Sc2SbAsO6 (R3m)

This crystal was built from ScAsO3 (R3m; itself a constructed crystal) by replacing 50% of the As by P in an ordered pattern, then replacing P by Sb.

How was it computed?
Structure relaxed by r2SCAN in our DFT code. Also run on that structure: the hybrid HSE06 (our DFT code). Relaxed separately: PBEsol (our DFT code) and the machine-learned potential MACE-MPA-0.

Computing times, on virtual CPUs of a shared AMD EPYC server
Method | k-points | One run
r2SCAN (our DFT code) | 5×5×5 | 34 s on 1 CPU
PBEsol (our DFT code) | 5×5×5 | 20 s on 1 CPU
r2SCAN+D3(BJ) (our DFT code) | 5×5×5 | 19 s on 1 CPU
DSH (VASP) | 3×3×3 | not given
HSE06 (our DFT code) | 3×3×3 | 43 s on 1 CPU
HSE06+BSE (VASP) | 6×6×6 | not given
MACE-MPA-0 | n/a | under 1 s on 1 CPU
One run is the wall time to compute the 10-atom cell from scratch, at fixed geometry with those k-points, plus any analysis of its bands, orbitals and charges, which differs between methods. One run of DSH (VASP) leaves out the run for its permittivity. Semilocal runs correct the energies, forces and stresses of HSE06 (our DFT code) for a coarse k-mesh, and a single run's time leaves them out. The time of a method with +BSE in its name includes its semilocal bands and screening, but not the run whose gap it borrows.

Spin-orbit coupling is left out of the properties listed below, though the crystal holds Sb. The HSE06 k-mesh is coarse, which can put its gap about 0.05 eV off.

Where are the atoms?
The crystal is trigonal (R3m). Its primitive cell in POSCAR format:
Sc2SbAsO6
1.0
-5.8076 0 0
2.9038 -5.0295 0
2.9038 -1.6765 5.0254
O Sc Sb As
6 2 1 1
Direct
0.2597 0.7403 0.3267
0.7581 0.2419 0.8312
0.2597 0.1927 0.3267
0.7581 0.6849 0.8312
0.8073 0.7403 0.3267
0.3151 0.2419 0.8312
0.0022 0.9978 0.0066
0.4942 0.5058 0.4826
0.195 0.805 0.5851
0.6794 0.3206 0.0383

Sc has 6 O at 2.00 to 2.30 Å; Sb has 3 O at 2.00 Å; As has 3 O at 1.81 Å.

What does the calculation predict?
Property | r2SCAN | HSE06 | PBEsol | MACE-MPA-0
Band gap (eV) | 4.24 | 5.12 | 3.61 | n/a
Formation energy (eV/atom) | −2.553 | n/a | −2.412 | −2.536
Volume per atom (Å³) | 14.68 | n/a | 14.46 | 15.32
Mean static permittivity | 10.6 | n/a | 11.6 | n/a
Bulk modulus (GPa) | n/a | n/a | 88 | 83
Harmonic-mean electron mass (m_e) | 0.788 | 0.719 | 0.768 | n/a

In r2SCAN the gap is indirect; the valence edge is mainly O p. Excitons were added by the Bethe-Salpeter equation (HSE06+BSE, in VASP), on PBEsol bands moved rigidly to the gap of HSE06. In tests, such excitons' binding energies lay up to 35% above those of published calculations. The ions are held still. In a polar crystal their screening weakens the real binding, at times severalfold if it is well under 1 eV. The equation's k-mesh and limited bands can put its refractive index 5% off, or 10% near the absorption edge. HSE06's gap is often 1 to 3 eV too narrow in a wide-gap crystal, and about 1 eV in a thin film, which puts the excitons too low by as much, and an index up to 15% too high. In HSE06+BSE, the lowest direct exciton's binding energy is 0.56 eV, the lowest bright exciton's energy is 4.83 eV and the mean refractive index at 589 nm is 2.17. The binding energy counts from the smallest direct gap, and that exciton is bright.

What is known of its stability?
At 0 K, r2SCAN finds no imaginary vibration at the zone centre.